Relaxed structures from a DFT study of Ir on Cu's site at the intrinsic stacking fault on (111) in Cu (Fm-3m)

They can include metastable forms and reference structures, such as a clean host or a free molecule. Learned potentials proposed many of the starting structures, and made any amorphous part.

A guest at one site (Cu131Ir), relaxed in r2SCAN:
132
Lattice="7.5852 -4.3793 0 0 8.7586 0 0 0 22.7193" pbc="T T T"
Cu 5.056 -2.92 2.056
Cu 7.584 -2.919 2.054
Cu 3.791 -0.729 2.054
Cu 6.321 -0.729 2.056
Cu 2.53 1.46 2.054
Cu 5.058 1.46 2.056
Cu 1.264 3.648 2.054
Cu 3.793 3.65 2.056
Cu 6.322 3.65 2.054
Cu -0.001 5.838 2.056
Cu 2.529 5.838 2.056
Cu 1.264 8.027 2.054
Cu 6.32 -3.649 4.115
Cu 2.528 -1.46 4.115
Cu 5.055 -1.458 4.116
Cu 1.264 0.73 4.109
Cu 3.793 0.73 4.115
Cu 6.321 0.73 4.122
Cu -0.001 2.92 4.115
Cu 2.529 2.92 4.115
Cu 5.059 2.921 4.116
Cu 1.264 5.107 4.116
Cu 3.793 5.109 4.122
Cu 0 7.298 4.115
Cu 6.316 -2.187 6.176
Cu 2.53 -0.001 6.168
Cu 5.053 0.003 6.183
Cu 7.584 -0.005 6.183
Cu 1.264 2.191 6.168
Cu 3.797 2.192 6.176
Cu 6.325 2.191 6.183
Cu 2.529 4.375 6.183
Cu 5.061 4.382 6.183
Cu 7.584 4.379 6.168
Cu 1.264 6.563 6.176
Cu 3.788 6.571 6.183
Cu 5.05 -2.914 8.244
Cu 7.57 -2.911 8.214
Cu 3.79 -0.728 8.246
Cu 6.313 -0.726 8.244
Cu 2.544 1.469 8.214
Cu 5.064 1.465 8.244
Cu 1.264 3.646 8.246
Cu 3.801 3.653 8.244
Cu 6.324 3.651 8.246
Cu 0.001 5.83 8.244
Cu 2.527 5.83 8.244
Cu 1.264 8.011 8.214
Cu 5.045 -1.453 10.319
Cu 7.562 -1.439 10.319
Ir 1.264 0.73 10.31
Cu 3.823 0.739 10.319
Cu 6.321 0.73 10.32
Cu 2.552 2.941 10.319
Cu 5.069 2.927 10.319
Cu 7.578 2.889 10.319
Cu 1.264 5.095 10.319
Cu 3.793 5.109 10.32
Cu 6.291 5.119 10.319
Cu 2.535 7.268 10.319
Cu 5.052 -2.916 12.4
Cu 7.575 -2.914 12.421
Cu 3.794 -0.731 12.398
Cu 6.316 -0.727 12.4
Cu 2.538 1.466 12.421
Cu 5.062 1.463 12.4
Cu 6.32 3.649 12.398
Cu 1.264 3.651 12.398
Cu 3.798 3.652 12.4
Cu 0 5.833 12.4
Cu 2.528 5.833 12.4
Cu 1.264 8.017 12.421
Cu 5.055 -1.459 14.464
Cu 7.582 -1.457 14.472
Cu 1.264 0.73 14.472
Cu 3.796 0.731 14.472
Cu 6.321 0.73 14.467
Cu 2.531 2.922 14.472
Cu 5.059 2.921 14.464
Cu 7.584 2.916 14.472
Cu 1.264 5.107 14.464
Cu 3.793 5.109 14.467
Cu 6.317 5.11 14.472
Cu 2.529 7.295 14.472
Cu 3.796 -2.191 16.529
Cu 6.321 -2.19 16.532
Cu -0.001 0 16.53
Cu 2.529 0 16.53
Cu 5.059 -0.002 16.529
Cu 1.264 2.19 16.53
Cu 3.792 2.19 16.532
Cu 6.318 2.189 16.529
Cu 0.001 4.382 16.529
Cu 2.528 4.382 16.529
Cu 5.054 4.377 16.529
Cu 1.264 6.569 16.532
Cu 1.264 -0.73 18.591
Cu 3.793 -0.73 18.589
Cu 6.323 -0.729 18.591
Cu 0 1.46 18.591
Cu 2.529 1.46 18.591
Cu 5.057 1.458 18.591
Cu 7.584 1.461 18.591
Cu 1.264 3.65 18.589
Cu 6.321 3.649 18.589
Cu 3.791 3.65 18.591
Cu 2.53 5.84 18.591
Cu 5.057 5.837 18.591
Cu 5.057 -1.46 20.649
Cu 5.057 2.919 20.649
Cu 1.264 5.109 20.649
Cu 6.322 -3.65 20.653
Cu 2.528 -1.459 20.653
Cu 1.264 0.73 20.651
Cu 3.792 0.729 20.653
Cu 6.321 0.73 20.653
Cu 0.001 2.919 20.653
Cu 2.527 2.919 20.653
Cu 3.793 5.109 20.653
Cu 0 7.3 20.653
Cu 3.794 -2.19 22.713
Cu 6.32 -2.189 22.713
Cu 0 0 22.713
Cu 2.528 0 22.713
Cu 5.057 -0.001 22.713
Cu 1.264 2.189 22.713
Cu 3.793 2.19 22.713
Cu 6.32 2.19 22.713
Cu 0.001 4.38 22.713
Cu 2.528 4.38 22.713
Cu 5.056 4.378 22.713
Cu 1.264 6.568 22.713

A guest at one site (Cu131Ir), relaxed in r2SCAN:
132
Lattice="7.5852 -4.3793 0 0 8.7586 0 0 0 22.7193" pbc="T T T"
Cu 2.528 1.46 2.047
Cu 5.057 -2.92 2.057
Cu 1.265 -0.73 2.051
Cu 3.792 -0.73 2.051
Cu 6.319 -0.729 2.052
Cu 0 1.46 2.051
Cu 5.057 1.46 2.051
Cu 1.264 3.649 2.051
Cu 3.793 3.649 2.051
Cu 6.323 3.651 2.052
Cu 0 5.839 2.057
Cu 2.528 5.837 2.052
Cu 6.324 -3.646 4.117
Cu 5.053 -1.459 4.117
Cu 7.581 -1.457 4.112
Cu 1.263 0.729 4.107
Cu 3.794 0.729 4.107
Cu 6.318 0.733 4.117
Cu 2.528 2.921 4.107
Cu 5.061 2.922 4.112
Cu 1.263 5.105 4.117
Cu 3.794 5.105 4.117
Cu 0.004 7.3 4.117
Cu 2.528 7.294 4.112
Cu 6.314 -2.187 6.181
Cu 2.528 -0.019 6.154
Cu 5.058 -0.001 6.179
Cu 7.579 0.004 6.181
Cu 1.248 2.199 6.154
Cu 3.809 2.199 6.154
Cu 6.328 2.193 6.181
Cu 2.528 4.381 6.179
Cu 5.063 4.383 6.181
Cu 7.583 4.378 6.179
Cu 1.263 6.562 6.181
Cu 3.793 6.562 6.181
Ir 2.528 1.46 8.244
Cu 5.057 -2.92 8.251
Cu 7.556 -2.919 8.251
Cu 3.806 -0.755 8.251
Cu 6.319 -0.729 8.252
Cu 5.086 1.461 8.251
Cu 1.249 3.674 8.251
Cu 3.808 3.674 8.251
Cu 6.323 3.65 8.252
Cu 0 5.839 8.251
Cu 2.528 5.837 8.252
Cu 1.251 8.003 8.251
Cu 5.06 -1.463 10.326
Cu 7.58 -1.457 10.327
Cu 1.252 0.723 10.347
Cu 3.804 0.723 10.347
Cu 6.326 0.728 10.326
Cu 2.528 2.933 10.347
Cu 5.061 2.922 10.327
Cu 7.582 2.916 10.326
Cu 1.263 5.114 10.326
Cu 3.794 5.114 10.326
Cu 6.316 5.108 10.326
Cu 2.528 7.293 10.327
Cu 5.057 -2.92 12.4
Cu 7.582 -2.92 12.404
Cu 3.795 -0.733 12.404
Cu 6.321 -0.73 12.397
Cu 2.528 1.46 12.404
Cu 5.06 1.459 12.404
Cu 6.321 3.649 12.397
Cu 1.263 3.653 12.404
Cu 3.794 3.653 12.404
Cu 0 5.839 12.4
Cu 2.528 5.839 12.397
Cu 1.262 8.026 12.404
Cu 2.528 -1.46 14.466
Cu 5.06 -1.461 14.467
Cu 1.264 0.73 14.466
Cu 3.792 0.73 14.466
Cu 6.324 0.728 14.467
Cu -0.001 2.92 14.466
Cu 2.528 2.919 14.466
Cu 5.057 2.92 14.466
Cu 7.582 2.918 14.467
Cu 1.265 5.112 14.467
Cu 3.792 5.112 14.467
Cu 6.318 5.107 14.467
Cu 3.794 -2.188 16.528
Cu 6.322 -2.191 16.528
Cu 0 0 16.525
Cu 2.528 -0.001 16.527
Cu 5.057 0 16.525
Cu 1.263 2.19 16.527
Cu 3.793 2.19 16.527
Cu 6.32 2.188 16.528
Cu 0.002 4.38 16.528
Cu 2.528 4.379 16.525
Cu 5.055 4.38 16.528
Cu 1.263 6.57 16.528
Cu 5.057 -2.92 18.589
Cu 1.264 -0.729 18.589
Cu 3.793 -0.729 18.589
Cu 6.321 -0.73 18.585
Cu 0.001 1.459 18.589
Cu 2.528 1.46 18.586
Cu 5.056 1.459 18.589
Cu 1.265 3.649 18.589
Cu 3.792 3.649 18.589
Cu 6.321 3.65 18.585
Cu 0 5.839 18.589
Cu 2.528 5.839 18.585
Cu 5.058 -1.459 20.649
Cu 7.584 -1.459 20.649
Cu 1.265 0.73 20.649
Cu 3.792 0.73 20.649
Cu 6.321 0.729 20.649
Cu 2.528 2.919 20.649
Cu 5.058 2.92 20.649
Cu 7.584 2.92 20.649
Cu 1.265 5.11 20.649
Cu 3.792 5.11 20.649
Cu 6.321 5.108 20.649
Cu 2.528 7.297 20.649
Cu 3.793 -2.19 22.711
Cu 6.32 -2.19 22.711
Cu 0.001 0 22.709
Cu 2.528 -0.001 22.709
Cu 5.056 0 22.709
Cu 1.263 2.19 22.709
Cu 3.794 2.19 22.709
Cu 6.322 2.189 22.711
Cu 0 4.38 22.711
Cu 2.528 4.378 22.709
Cu 5.057 4.38 22.711
Cu 1.264 6.568 22.711

A guest at one site (Cu131Ir), relaxed in r2SCAN:
132
Lattice="7.5852 -4.3793 0 0 8.7586 0 0 0 22.7193" pbc="T T T"
Cu 5.053 -2.917 2.048
Cu 1.265 -0.73 2.044
Cu 0 1.461 2.044
Cu 2.532 1.462 2.048
Cu 6.32 3.649 2.044
Cu 0 5.834 2.048
Cu 3.79 -0.727 2.053
Cu 6.32 -0.734 2.053
Cu 5.061 1.461 2.053
Cu 1.265 3.646 2.053
Cu 3.795 3.652 2.053
Cu 2.525 5.84 2.053
Cu 6.305 -3.64 4.092
Cu 2.53 -1.461 4.115
Cu 5.051 -1.456 4.116
Cu 1.28 0.739 4.092
Cu 3.799 0.733 4.116
Cu 6.32 0.723 4.116
Cu 0 2.921 4.115
Cu 2.534 2.923 4.116
Cu 5.055 2.919 4.115
Cu 1.265 5.102 4.116
Cu 3.786 5.112 4.116
Cu 0 7.281 4.092
Cu 3.792 -2.19 6.188
Cu 6.306 -2.164 6.187
Ir 0 0 6.187
Cu 2.558 0 6.187
Cu 5.057 0 6.188
Cu 1.279 2.215 6.187
Cu 3.793 2.19 6.188
Cu 6.307 2.164 6.187
Cu 0 4.379 6.188
Cu 2.528 4.379 6.188
Cu 5.028 4.379 6.187
Cu 1.279 6.544 6.187
Cu 5.055 -2.918 8.259
Cu 1.279 -0.739 8.28
Cu 3.798 -0.732 8.258
Cu 6.32 -0.724 8.258
Cu 0 1.477 8.28
Cu 2.531 1.461 8.259
Cu 5.052 1.456 8.258
Cu 3.787 3.647 8.258
Cu 6.306 3.641 8.28
Cu 1.265 3.656 8.258
Cu 0 5.837 8.259
Cu 2.533 5.835 8.258
Cu 6.32 -3.649 10.332
Cu 2.531 -1.462 10.328
Cu 5.06 -1.461 10.325
Cu 1.265 0.73 10.332
Cu 3.79 0.728 10.325
Cu 6.32 0.733 10.325
Cu 0 2.923 10.328
Cu 2.525 2.919 10.325
Cu 5.054 2.918 10.328
Cu 1.265 5.112 10.325
Cu 3.795 5.107 10.325
Cu 0 7.298 10.332
Cu 5.056 -2.919 12.4
Cu 1.264 -0.73 12.399
Cu 3.795 -0.732 12.398
Cu 6.321 -0.727 12.398
Cu 0 1.459 12.399
Cu 2.53 1.46 12.4
Cu 5.054 1.459 12.398
Cu 3.79 3.648 12.398
Cu 6.321 3.65 12.399
Cu 1.264 3.652 12.398
Cu 0 5.838 12.4
Cu 2.531 5.838 12.398
Cu 6.32 -3.649 14.464
Cu 2.528 -1.46 14.461
Cu 5.059 -1.459 14.464
Cu 1.265 0.73 14.464
Cu 3.792 0.728 14.464
Cu 6.319 0.731 14.464
Cu 0 2.92 14.461
Cu 2.526 2.92 14.464
Cu 5.057 2.92 14.461
Cu 1.266 5.11 14.464
Cu 3.793 5.107 14.464
Cu 0 7.298 14.464
Cu 3.792 -2.19 16.52
Cu 6.322 -2.19 16.525
Cu 0 0 16.522
Cu 2.528 -0.001 16.525
Cu 5.057 0 16.525
Cu 1.263 2.189 16.525
Cu 3.793 2.19 16.52
Cu 6.321 2.191 16.525
Cu 0 4.379 16.52
Cu 2.528 4.379 16.525
Cu 5.057 4.379 16.525
Cu 1.264 6.57 16.525
Cu 5.056 -2.919 18.585
Cu 1.264 -0.73 18.585
Cu 3.793 -0.731 18.585
Cu 6.322 -0.729 18.585
Cu 0 1.459 18.585
Cu 2.529 1.46 18.585
Cu 5.056 1.46 18.585
Cu 3.792 3.648 18.585
Cu 6.322 3.65 18.585
Cu 1.263 3.65 18.585
Cu 0 5.838 18.585
Cu 2.529 5.839 18.585
Cu 6.32 -3.649 20.645
Cu 2.528 -1.459 20.645
Cu 5.057 -1.459 20.647
Cu 1.265 0.73 20.645
Cu 3.793 0.729 20.647
Cu 6.32 0.73 20.647
Cu 0 2.919 20.645
Cu 2.528 2.92 20.647
Cu 5.058 2.92 20.645
Cu 1.265 5.109 20.647
Cu 3.792 5.109 20.647
Cu 0 7.298 20.645
Cu 3.791 -2.189 22.707
Cu 6.321 -2.19 22.707
Cu 0 0 22.703
Cu 2.528 0 22.707
Cu 5.057 0 22.712
Cu 1.265 2.19 22.707
Cu 3.794 2.191 22.707
Cu 6.321 2.189 22.707
Cu 0 4.377 22.707
Cu 2.528 4.379 22.712
Cu 5.057 4.38 22.707
Cu 1.264 6.569 22.707

A guest at one site (Cu131Ir), relaxed in r2SCAN:
132
Lattice="7.5852 -4.3793 0 0 8.7586 0 0 0 22.7193" pbc="T T T"
Cu 5.057 -2.92 2.059
Cu 7.556 -2.92 2.059
Cu 3.807 -0.755 2.059
Cu 6.321 -0.73 2.059
Ir 2.528 1.46 2.059
Cu 5.086 1.46 2.059
Cu 6.321 3.649 2.059
Cu 1.25 3.675 2.059
Cu 3.807 3.675 2.059
Cu 0 5.839 2.059
Cu 2.528 5.839 2.059
Cu 1.25 8.004 2.059
Cu 5.062 -1.464 4.13
Cu 7.584 -1.459 4.131
Cu 6.327 0.727 4.13
Cu 5.058 2.92 4.131
Cu 7.58 2.916 4.13
Cu 1.264 5.116 4.13
Cu 3.793 5.116 4.13
Cu 6.315 5.106 4.13
Cu 2.528 7.297 4.131
Cu 1.249 0.721 4.154
Cu 3.808 0.721 4.154
Cu 2.528 2.937 4.154
Cu 3.794 -2.186 6.194
Cu 6.324 -2.192 6.194
Cu 2.528 -0.001 6.202
Cu 5.061 -0.002 6.198
Cu 1.263 2.19 6.202
Cu 3.793 2.19 6.202
Cu 6.318 2.187 6.194
Cu 0.004 4.378 6.194
Cu 2.528 4.384 6.198
Cu 5.053 4.378 6.194
Cu 7.581 4.377 6.198
Cu 1.263 6.573 6.194
Cu 5.057 -2.92 8.253
Cu 1.264 -0.73 8.258
Cu 3.793 -0.73 8.258
Cu 6.323 -0.731 8.257
Cu 0 1.459 8.258
Cu 2.528 1.46 8.263
Cu 5.057 1.459 8.258
Cu 1.265 3.65 8.258
Cu 3.792 3.65 8.258
Cu 6.319 3.649 8.257
Cu 0 5.839 8.253
Cu 2.528 5.841 8.257
Cu 6.32 -3.649 10.321
Cu 2.528 -1.459 10.323
Cu 5.057 -1.461 10.321
Cu 1.263 0.729 10.324
Cu 3.793 0.729 10.324
Cu 6.322 0.73 10.321
Cu 0.001 2.919 10.323
Cu 2.528 2.921 10.324
Cu 5.056 2.919 10.323
Cu 1.263 5.11 10.321
Cu 3.793 5.11 10.321
Cu 0 7.298 10.321
Cu 5.057 -2.92 12.394
Cu 1.264 -0.73 12.394
Cu 3.792 -0.73 12.394
Cu 6.32 -0.729 12.39
Cu 0 1.46 12.394
Cu 2.528 1.46 12.393
Cu 5.057 1.46 12.394
Cu 1.264 3.649 12.394
Cu 3.793 3.649 12.394
Cu 6.322 3.65 12.39
Cu 0 5.839 12.394
Cu 2.528 5.838 12.39
Cu 5.058 -1.46 14.458
Cu 7.584 -1.459 14.458
Cu 1.265 0.73 14.458
Cu 3.792 0.73 14.458
Cu 6.321 0.729 14.458
Cu 2.528 2.919 14.458
Cu 5.058 2.92 14.458
Cu 7.584 2.92 14.458
Cu 1.265 5.11 14.458
Cu 3.792 5.11 14.458
Cu 6.321 5.108 14.458
Cu 2.528 7.298 14.458
Cu 3.793 -2.19 16.519
Cu 6.32 -2.19 16.519
Cu 0.001 0 16.517
Cu 2.528 -0.001 16.517
Cu 5.056 0 16.517
Cu 1.263 2.19 16.517
Cu 3.793 2.19 16.517
Cu 6.322 2.189 16.519
Cu 0 4.38 16.519
Cu 2.528 4.379 16.517
Cu 5.057 4.38 16.519
Cu 1.263 6.569 16.519
Cu 5.057 -2.92 18.584
Cu 1.265 -0.73 18.579
Cu 3.792 -0.73 18.579
Cu 6.319 -0.729 18.579
Cu 0 1.46 18.579
Cu 2.528 1.46 18.575
Cu 5.057 1.46 18.579
Cu 1.264 3.649 18.579
Cu 3.793 3.649 18.579
Cu 6.323 3.65 18.579
Cu 0 5.839 18.584
Cu 2.528 5.837 18.579
Cu 6.324 -3.647 20.644
Cu 5.053 -1.459 20.644
Cu 7.581 -1.457 20.64
Cu 1.263 0.729 20.636
Cu 3.793 0.729 20.636
Cu 6.318 0.733 20.644
Cu 2.528 2.92 20.636
Cu 5.061 2.922 20.64
Cu 1.263 5.105 20.644
Cu 3.794 5.105 20.644
Cu 0.004 7.3 20.644
Cu 2.528 7.294 20.64
Cu 6.315 -2.187 22.707
Cu 2.528 -0.018 22.684
Cu 5.058 -0.001 22.707
Cu 7.58 0.004 22.707
Cu 1.249 2.199 22.684
Cu 3.808 2.199 22.684
Cu 6.327 2.193 22.707
Cu 2.528 4.381 22.707
Cu 5.062 4.383 22.707
Cu 7.584 4.378 22.707
Cu 1.264 6.562 22.707
Cu 3.793 6.562 22.707

A guest at one site (Cu131Ir), relaxed in r2SCAN:
132
Lattice="7.5852 -4.3793 0 0 8.7586 0 0 0 22.7193" pbc="T T T"
Cu 5.055 -2.918 2.068
Cu 1.28 -0.739 2.09
Cu 3.799 -0.733 2.067
Cu 6.32 -0.723 2.067
Cu 0 1.478 2.09
Cu 2.53 1.461 2.068
Cu 5.051 1.456 2.067
Cu 3.786 3.646 2.067
Cu 6.305 3.64 2.09
Cu 1.265 3.656 2.067
Cu 0 5.837 2.068
Cu 2.534 5.835 2.067
Cu 6.32 -3.649 4.139
Cu 2.533 -1.462 4.134
Cu 5.061 -1.461 4.13
Cu 1.265 0.73 4.139
Cu 3.79 0.727 4.13
Cu 6.32 0.734 4.13
Cu 0 2.924 4.134
Cu 2.524 2.918 4.13
Cu 5.053 2.917 4.134
Cu 1.265 5.113 4.13
Cu 3.795 5.106 4.13
Cu 0 7.298 4.139
Cu 3.794 -2.191 6.195
Cu 6.321 -2.189 6.195
Cu 0 0 6.2
Cu 2.528 -0.001 6.195
Cu 5.057 0 6.189
Cu 1.264 2.19 6.195
Cu 3.791 2.189 6.195
Cu 6.321 2.19 6.195
Cu 0 4.381 6.195
Cu 2.528 4.379 6.189
Cu 5.057 4.379 6.195
Cu 1.265 6.569 6.195
Cu 5.058 -2.92 8.256
Cu 1.265 -0.73 8.256
Cu 3.793 -0.729 8.254
Cu 6.32 -0.729 8.254
Cu 0 1.461 8.256
Cu 2.528 1.459 8.256
Cu 5.057 1.459 8.254
Cu 1.265 3.65 8.254
Cu 3.792 3.65 8.254
Cu 6.32 3.649 8.256
Cu 0 5.84 8.256
Cu 2.528 5.838 8.254
Cu 6.321 -3.65 10.32
Cu 2.529 -1.46 10.319
Cu 5.056 -1.46 10.32
Cu 1.264 0.73 10.32
Cu 3.793 0.731 10.32
Cu 6.322 0.729 10.32
Cu 0 2.92 10.319
Cu 2.529 2.919 10.32
Cu 5.056 2.919 10.319
Cu 1.264 5.109 10.32
Cu 3.792 5.11 10.32
Cu 0 7.299 10.32
Cu 5.056 -2.919 12.39
Cu 1.264 -0.73 12.39
Cu 3.793 -0.731 12.39
Cu 6.322 -0.729 12.39
Cu 0 1.459 12.39
Cu 2.529 1.46 12.39
Cu 5.056 1.46 12.39
Cu 1.264 3.65 12.39
Cu 3.792 3.649 12.39
Cu 6.321 3.65 12.39
Cu 0 5.838 12.39
Cu 2.529 5.839 12.39
Cu 6.32 -3.649 14.454
Cu 2.528 -1.459 14.454
Cu 5.057 -1.459 14.456
Cu 1.265 0.73 14.454
Cu 3.793 0.729 14.456
Cu 6.32 0.729 14.456
Cu 0 2.919 14.454
Cu 2.528 2.92 14.456
Cu 5.058 2.92 14.454
Cu 1.265 5.109 14.456
Cu 3.792 5.109 14.456
Cu 0 7.298 14.454
Cu 3.791 -2.189 16.515
Cu 6.321 -2.19 16.514
Cu 0 0 16.51
Cu 2.528 0.001 16.514
Cu 5.057 0 16.52
Cu 1.265 2.189 16.514
Cu 3.794 2.191 16.515
Cu 6.321 2.189 16.514
Cu 0 4.377 16.515
Cu 2.528 4.379 16.52
Cu 5.057 4.38 16.514
Cu 1.264 6.569 16.514
Cu 5.053 -2.917 18.575
Cu 1.265 -0.73 18.571
Cu 3.79 -0.727 18.58
Cu 6.32 -0.734 18.58
Cu 0 1.461 18.571
Cu 2.533 1.462 18.575
Cu 5.061 1.461 18.58
Cu 1.265 3.645 18.58
Cu 6.32 3.649 18.571
Cu 3.795 3.652 18.58
Cu 0 5.834 18.575
Cu 2.524 5.84 18.58
Cu 6.305 -3.64 20.619
Cu 2.53 -1.461 20.642
Cu 5.051 -1.456 20.643
Cu 1.28 0.739 20.619
Cu 3.799 0.733 20.643
Cu 6.32 0.723 20.643
Cu 0 2.922 20.642
Cu 2.534 2.924 20.643
Cu 5.055 2.918 20.642
Cu 1.265 5.102 20.643
Cu 3.786 5.112 20.643
Cu 0 7.281 20.619
Cu 3.793 -2.19 22.714
Cu 6.306 -2.164 22.714
Ir 0 0 22.714
Cu 2.558 0 22.714
Cu 5.057 0 22.714
Cu 1.279 2.215 22.714
Cu 3.793 2.19 22.714
Cu 6.306 2.164 22.714
Cu 0 4.379 22.714
Cu 2.528 4.379 22.714
Cu 5.028 4.379 22.714
Cu 1.279 6.544 22.714
